Relaxed structures from a DFT study of a free-standing (011) film of 8 cation layers cut from non-polar orthorhombic (Pbcn) HfO2; indexed on a 4.9 × 5.7 × 5.2 Å cell, bare

They can include metastable forms, forms that only their symmetry keeps from distorting, and reference structures, such as a clean host or a free molecule. Many lattices were held, and may come from another functional. Learned potentials proposed many of the starting structures, and made any amorphous part.

A film (16 Hf and 32 O atoms), relaxed in r2SCAN+rVV10:
48
Lattice="4.8995 0 0 0 7.7247 0 0 0 28.9" pbc="T T F"
O 0.595 7.514 6.985
O 3.591 2.831 7.532
O 1.316 4.458 7.8
Hf 4.658 1.291 8.01
Hf 0.075 5.934 8.053
O 3.472 7.448 8.468
O 1.375 1.692 9.083
Hf 2.467 3.512 9.065
O 3.795 4.969 9.53
O 0.993 6.521 9.751
Hf 2.425 0.21 10.083
O 3.757 1.888 10.13
O 1.157 3.782 10.832
Hf 4.894 5.487 11.301
O 3.567 7.042 11.519
O 1.374 0.801 11.783
Hf 0.051 2.335 11.781
O 3.793 4.053 12.262
O 1.331 5.861 12.821
O 3.826 1.468 13.347
Hf 2.512 7.66 13.282
O 1.107 2.887 13.594
Hf 2.444 4.382 13.775
O 3.583 6.161 14.179
O 1.134 0.259 14.722
Hf 4.896 2.038 15.128
O 3.558 3.533 15.307
O 1.377 4.952 15.557
Hf 0.062 6.484 15.618
O 3.784 0.559 16.081
O 1.346 2.366 16.641
Hf 2.505 4.085 17.12
O 3.826 5.62 17.119
O 1.121 7.102 17.381
Hf 2.447 0.932 17.602
O 3.611 2.636 18.067
O 1.312 4.532 18.772
Hf 4.881 6.21 18.819
O 3.447 7.624 19.152
O 1.351 1.451 19.373
Hf 0.021 2.907 19.835
O 3.829 4.728 19.815
O 1.025 6.697 20.436
Hf 2.529 0.486 20.85
Hf 2.212 5.129 20.889
O 3.77 1.963 21.1
O 1.146 3.589 21.367
O 3.05 6.629 21.915

A film (16 Hf and 32 O atoms), relaxed in r2SCAN+rVV10:
48
Lattice="4.8995 0 0 0 7.7247 0 0 0 29.1" pbc="T T F"
O 1.044 2.357 6.983
O 3.817 5.127 7.371
Hf 2.454 3.688 7.469
O 0.969 7.26 7.969
Hf 0.229 1.278 8.464
O 3.495 2.62 8.693
Hf 4.822 5.883 8.913
O 1.426 4.351 8.982
O 3.748 7.599 9.419
O 1.343 1.637 10.05
Hf 2.508 3.413 10.567
O 3.817 4.926 10.563
O 1.098 6.386 10.796
Hf 2.471 0.12 10.957
O 3.574 1.93 11.438
O 1.122 3.722 11.964
Hf 0.011 5.539 12.311
O 3.552 7.029 12.514
O 1.352 0.741 12.746
Hf 0.016 2.246 12.922
O 3.771 4.064 13.284
O 1.337 5.829 13.844
Hf 2.439 7.617 14.286
O 3.795 1.412 14.438
O 1.104 2.859 14.662
Hf 2.461 4.379 14.814
O 3.563 6.167 15.256
O 1.129 0.207 15.816
Hf 4.884 2.025 16.178
O 3.548 3.531 16.354
O 1.348 4.966 16.586
Hf 4.888 6.456 16.789
O 3.778 0.549 17.136
O 1.326 2.34 17.661
Hf 2.43 4.15 18.143
O 3.802 5.61 18.304
Hf 2.392 0.858 18.534
O 1.083 7.07 18.537
O 3.558 2.634 19.05
O 1.152 4.397 19.68
O 3.473 7.644 20.118
Hf 0.078 6.113 20.187
O 1.405 1.652 20.407
Hf 4.671 2.994 20.636
O 3.932 4.736 21.131
Hf 2.446 0.584 21.631
O 1.083 6.869 21.729
O 3.856 1.914 22.117
